Relaxed point defects in Li8TaNb7O24 (R3)

Each is one defect in a periodic cell, named by the atoms that it adds and removes. Nearby atoms may have rearranged, and its site needn't be the most stable one. Unless it was free, the lattice is the bulk crystal's, which may come from another functional.

Y in place of one Ta atom (Li16Nb14O48TaY, charge +1, atomic moments summing to 0.9 μB), loosely relaxed in r2SCAN:
80
Lattice="-5.1373 -8.8981 0 -10.2746 0 0 0 -5.9321 -9.249" pbc="T T T"
Li -5.077 -14.692 -9.248
O -11.845 -11.706 -8.896
O -9.087 -13.407 -8.58
O -6.701 -12.055 -8.584
O -4.424 -10.273 -8.567
O -6.701 -8.782 -8.582
O -9.358 -7.636 -8.582
O -4.189 -7.597 -8.593
O -1.751 -5.946 -8.552
O -7.014 -5.849 -8.567
O -14.222 -13.117 -8.534
O -11.765 -8.834 -8.518
Nb -5.083 -11.793 -7.655
Nb -7.662 -7.404 -7.685
Nb -2.543 -7.406 -7.661
Y -10.197 -12.003 -7.371
Li -7.583 -13.398 -7.026
Li -5.087 -8.887 -6.993
Li -7.865 -4.538 -6.848
Li -10.331 -8.811 -6.679
O -8.428 -8.925 -6.355
O -6.146 -7.358 -6.254
O -3.496 -6.112 -6.293
O -0.603 -4.384 -6.279
O -8.432 -11.825 -6.193
O -13.777 -11.742 -6.225
O -5.937 -10.519 -6.249
O -3.241 -8.829 -6.244
O -11.304 -7.269 -6.205
O -8.628 -6.202 -6.245
O -6.046 -4.55 -6.187
O -11.14 -10.474 -6.076
Nb -7.631 -10.353 -5.371
Nb -5.158 -5.987 -5.358
Nb -12.862 -10.345 -5.306
Nb -10.284 -5.906 -5.329
Li -7.733 -7.401 -4.651
Li -2.564 -7.425 -4.68
Li -15.373 -11.826 -4.606
Li -5.21 -2.875 -4.379
O -9.256 -10.223 -3.96
O -6.79 -9.041 -3.969
O -11.898 -5.809 -3.988
O -4.32 -4.571 -4.014
O -14.42 -10.219 -3.88
O -11.955 -9.034 -3.894
O -9.586 -7.332 -3.921
O -4.443 -7.331 -3.937
O -6.734 -5.854 -3.891
O -9.388 -4.627 -3.924
O -1.871 -2.889 -3.923
O -7.076 -2.886 -3.827
Nb -2.643 -4.449 -3.152
Nb -10.262 -8.873 -3.057
Ta -5.163 -8.822 -3.039
Nb -7.715 -4.488 -3.031
Li -12.859 -10.409 -2.382
Li -7.747 -10.4 -2.449
Li -5.193 -5.954 -2.305
Li -10.25 -5.922 -2.23
O -11.294 -4.121 -1.851
O -8.656 -8.82 -1.681
O -3.246 -5.89 -1.725
O -3.482 -3.156 -1.664
O -0.724 -1.394 -1.688
O -13.83 -8.813 -1.64
O -5.956 -7.661 -1.587
O -11.141 -7.605 -1.597
O -8.327 -5.901 -1.599
O -6.109 -4.319 -1.624
O -5.825 -1.409 -1.637
O -8.648 -3.289 -1.451
Nb -12.861 -7.432 -0.817
Nb -5.136 -2.923 -0.755
Nb -7.752 -7.477 -0.696
Nb -10.345 -2.809 -0.734
O -10.603 -5.305 -0.24
Li -7.451 -4.49 -0.204
Li -10.236 -8.886 -0.064
Li -2.682 -4.271 -0.125

Y in place of one Ta atom (Li16Nb14O48TaY, charge +3, atomic moments summing to 0.8 μB), loosely relaxed in r2SCAN:
80
Lattice="-5.1373 -8.8981 0 -10.2746 0 0 0 -5.9321 -9.249" pbc="T T T"
Li -5.088 -14.6 -9.175
O -11.889 -11.744 -8.981
O -9.194 -13.444 -8.595
O -14.239 -13.134 -8.571
O -6.726 -12.078 -8.596
O -4.43 -10.279 -8.561
O -6.686 -8.765 -8.6
O -4.163 -7.611 -8.623
O -9.36 -7.447 -8.59
O -7.013 -5.851 -8.565
O -1.825 -5.886 -8.572
O -11.66 -8.808 -8.451
Nb -5.098 -11.803 -7.668
Nb -7.594 -7.388 -7.65
Nb -2.567 -7.394 -7.638
Y -10.236 -11.807 -7.428
Li -7.553 -13.36 -6.977
Li -5.101 -8.911 -7.002
Li -7.837 -4.553 -6.899
Li -10.36 -8.764 -6.566
O -8.433 -8.981 -6.438
O -3.503 -6.059 -6.351
O -13.737 -11.744 -6.292
O -3.245 -8.826 -6.286
O -6.124 -7.332 -6.268
O -5.971 -4.454 -6.261
O -0.583 -4.381 -6.278
O -8.482 -11.842 -6.206
O -5.945 -10.562 -6.244
O -11.335 -7.216 -6.18
O -8.593 -6.211 -6.215
O -11.128 -10.468 -6.04
Nb -7.656 -10.365 -5.384
Nb -5.162 -5.91 -5.396
Nb -12.897 -10.354 -5.331
Nb -10.26 -5.892 -5.326
Li -12.791 -7.376 -4.634
Li -7.724 -7.372 -4.626
Li -10.28 -2.967 -4.603
Li -5.221 -2.871 -4.476
O -9.228 -10.257 -3.957
O -6.772 -9.034 -4.017
O -4.431 -7.338 -4.013
O -4.279 -4.571 -4.035
O -14.42 -10.258 -3.935
O -11.954 -9.042 -3.92
O -9.574 -7.363 -3.93
O -11.815 -5.789 -3.892
O -6.711 -5.812 -3.917
O -9.395 -4.629 -3.888
O -1.832 -2.92 -3.869
O -7.087 -2.903 -3.839
Nb -10.266 -8.908 -3.078
Ta -5.123 -8.831 -3.131
Nb -2.657 -4.452 -3.125
Nb -7.716 -4.468 -3.017
Li -7.754 -10.437 -2.454
Li -10.231 -6.072 -2.416
Li -5.173 -5.927 -2.364
Li -7.688 -1.527 -2.363
O -3.278 -5.965 -1.796
O -0.768 -1.376 -1.752
O -13.866 -8.866 -1.685
O -8.628 -8.819 -1.695
O -5.917 -7.631 -1.657
O -5.798 -1.461 -1.667
O -11.149 -7.683 -1.595
O -8.373 -5.938 -1.56
O -6.115 -4.344 -1.625
O -3.412 -3.205 -1.626
O -11.268 -4.302 -1.424
O -8.669 -3.273 -1.429
Nb -12.907 -7.473 -0.863
Nb -7.632 -7.508 -0.807
Nb -5.119 -2.962 -0.768
Nb -10.253 -2.585 -0.657
O -10.786 -5.321 -0.539
Li -7.454 -4.485 -0.164
Li -10.304 -8.955 -0.108
Li -2.658 -4.184 -0.009
